Relaxed structures from a DFT study of the Σ9 (114)[1-10] symmetric tilt grain boundary in bcc W

They can include metastable forms and reference structures, such as a clean host or a free molecule. Learned potentials proposed many of the starting structures, and made any amorphous part.

One form of the boundary (W34), relaxed in r2SCAN:
{"group": "Cmc2_1", "cell": {"a": 4.482, "b": 9.507, "c": 26.092}, "sites": [["W", "4a", 0, 0.0044, 0.0298], ["W", "4a", 0, 0.0515, 0.3325], ["W", "4a", 0, 0.0606, 0.2269], ["W", "4a", 0, 0.1074, 0.6444], ["W", "4a", 0, 0.1161, 0.9151], ["W", "4a", 0, 0.1638, 0.4443], ["W", "4a", 0, 0.1728, 0.115], ["W", "4a", 0, 0.2241, 0.7904], ["W", "4a", 0, 0.2736, 0.5585], ["W", "4a", 0, 0.282, 0.0009], ["W", "4a", 0, 0.3248, 0.3581], ["W", "4a", 0, 0.332, 0.1994], ["W", "4a", 0, 0.3829, 0.6737], ["W", "4a", 0, 0.3917, 0.8867], ["W", "4a", 0, 0.4403, 0.4722], ["W", "4a", 0, 0.4496, 0.0866], ["W", "4a", 0, 0.4956, 0.279]]}

One form of the boundary (W34), relaxed in r2SCAN:
{"group": "Cmc2_1", "cell": {"a": 4.482, "b": 9.507, "c": 26.092}, "sites": [["W", "4a", 0, 0.0044, 0.4408], ["W", "4a", 0, 0.0515, 0.1381], ["W", "4a", 0, 0.0606, 0.2437], ["W", "4a", 0, 0.1074, 0.8262], ["W", "4a", 0, 0.1161, 0.5555], ["W", "4a", 0, 0.1639, 0.0262], ["W", "4a", 0, 0.1728, 0.3555], ["W", "4a", 0, 0.2241, 0.6801], ["W", "4a", 0, 0.2736, 0.9121], ["W", "4a", 0, 0.282, 0.4697], ["W", "4a", 0, 0.3248, 0.1125], ["W", "4a", 0, 0.332, 0.2711], ["W", "4a", 0, 0.3829, 0.7969], ["W", "4a", 0, 0.3917, 0.5839], ["W", "4a", 0, 0.4403, 0.9984], ["W", "4a", 0, 0.4496, 0.3839], ["W", "4a", 0, 0.4956, 0.1916]]}

The boundary's supercell (W136), relaxed in r2SCAN:
136
Lattice="8.9633 0 0 0 9.507 0 0 0 26.0919" pbc="T T T"
W 3.361 0.304 0.023
W 7.843 0.304 0.023
W 1.12 5.057 0.023
W 5.602 5.057 0.023
W 1.12 2.417 0.777
W 5.602 2.417 0.777
W 3.361 7.171 0.777
W 7.843 7.171 0.777
W 3.361 4.527 1.526
W 7.843 4.527 1.526
W 1.12 9.28 1.526
W 5.602 9.28 1.526
W 3.361 1.894 2.263
W 7.843 1.894 2.263
W 1.12 6.647 2.263
W 5.602 6.647 2.263
W 1.12 4.014 3.003
W 5.602 4.015 3.003
W 3.361 8.768 3.003
W 7.843 8.768 3.003
W 1.12 1.349 3.768
W 5.602 1.349 3.768
W 3.361 6.103 3.768
W 7.843 6.103 3.768
W 3.361 3.482 4.531
W 7.843 3.482 4.531
W 1.12 8.235 4.531
W 5.602 8.235 4.531
W 3.361 0.774 5.208
W 7.843 0.774 5.209
W 1.12 5.528 5.208
W 5.602 5.528 5.208
W 1.12 2.948 5.921
W 5.602 2.948 5.921
W 3.361 7.702 5.921
W 7.843 7.702 5.921
W 3.361 2.33 7.28
W 7.843 2.331 7.28
W 1.12 7.084 7.28
W 5.602 7.084 7.28
W 1.12 0.242 7.555
W 5.602 0.242 7.555
W 3.361 4.996 7.555
W 7.842 4.996 7.556
W 1.12 2.863 8.673
W 5.602 2.863 8.673
W 3.361 7.617 8.673
W 7.843 7.617 8.673
W 3.361 0.709 9.345
W 7.843 0.709 9.345
W 1.12 5.463 9.345
W 5.602 5.463 9.345
W 3.361 3.405 10.087
W 7.843 3.404 10.087
W 1.12 8.158 10.087
W 5.602 8.158 10.087
W 1.12 1.272 10.829
W 5.602 1.272 10.829
W 3.361 6.025 10.829
W 7.843 6.025 10.829
W 1.12 3.934 11.592
W 5.602 3.934 11.592
W 3.361 8.687 11.592
W 7.843 8.687 11.592
W 3.361 1.811 12.321
W 7.843 1.811 12.321
W 1.12 6.564 12.321
W 5.602 6.564 12.321
W 3.361 4.449 13.069
W 7.843 4.45 13.069
W 1.12 9.203 13.069
W 5.602 9.203 13.069
W 1.12 2.336 13.823
W 5.602 2.336 13.823
W 3.361 7.09 13.823
W 7.843 7.09 13.823
W 3.361 0.227 14.572
W 7.843 0.227 14.572
W 1.12 4.98 14.572
W 5.602 4.98 14.572
W 3.361 2.86 15.309
W 7.843 2.86 15.309
W 1.12 7.613 15.309
W 5.602 7.613 15.309
W 1.12 0.739 16.049
W 5.602 0.739 16.049
W 3.361 5.492 16.049
W 7.843 5.492 16.049
W 1.12 3.404 16.814
W 5.602 3.404 16.814
W 3.361 8.158 16.814
W 7.843 8.158 16.814
W 3.361 1.272 17.577
W 7.843 1.272 17.577
W 1.12 6.025 17.577
W 5.602 6.025 17.577
W 3.361 3.979 18.254
W 7.843 3.979 18.254
W 1.12 8.733 18.255
W 5.602 8.733 18.254
W 1.12 1.805 18.967
W 5.602 1.805 18.967
W 3.361 6.559 18.967
W 7.843 6.558 18.967
W 3.361 2.423 20.326
W 7.843 2.423 20.326
W 1.12 7.176 20.326
W 5.602 7.177 20.326
W 1.121 4.511 20.602
W 5.602 4.511 20.601
W 3.361 9.265 20.601
W 7.844 9.265 20.601
W 1.12 1.89 21.719
W 5.602 1.89 21.719
W 3.361 6.644 21.719
W 7.843 6.644 21.719
W 3.361 4.044 22.391
W 7.843 4.044 22.391
W 1.12 8.798 22.391
W 5.602 8.798 22.391
W 3.361 1.349 23.133
W 7.843 1.349 23.133
W 1.12 6.102 23.133
W 5.602 6.102 23.133
W 1.12 3.482 23.875
W 5.602 3.482 23.875
W 3.361 8.235 23.874
W 7.843 8.235 23.875
W 1.12 0.82 24.638
W 5.602 0.82 24.638
W 3.361 5.573 24.638
W 7.843 5.573 24.638
W 3.361 2.943 25.367
W 7.843 2.943 25.367
W 1.12 7.696 25.367
W 5.602 7.696 25.367

The cleaved cell (W34), relaxed in r2SCAN:
34
Lattice="4.4816 0 0 -2.2408 4.7535 0 0 0 39.0919" pbc="T T F"
W -1.123 2.384 7.237
W 1.118 0.139 7.895
W 1.118 2.865 8.511
W 3.359 0.762 9.244
W -1.123 3.431 10.061
W 1.118 1.306 10.794
W 1.118 3.933 11.535
W 3.359 1.81 12.27
W -1.123 4.456 13.028
W 1.118 2.347 13.783
W 3.359 0.232 14.511
W -1.123 2.866 15.257
W 1.118 0.739 16
W 1.118 3.403 16.767
W 3.359 1.267 17.524
W -1.123 3.975 18.206
W 1.118 1.803 18.915
W -1.123 2.422 20.276
W 1.118 4.515 20.538
W 1.118 1.886 21.669
W -1.123 4.045 22.339
W 3.359 1.351 23.083
W 1.118 3.484 23.823
W 1.118 0.825 24.591
W -1.123 2.95 25.314
W 3.359 0.309 26.06
W 1.118 2.419 26.813
W -1.123 4.538 27.564
W 3.359 1.914 28.297
W 1.118 4.04 29.03
W 1.118 1.37 29.844
W -1.123 3.473 30.585
W 3.359 0.738 31.195
W 1.118 2.989 31.855
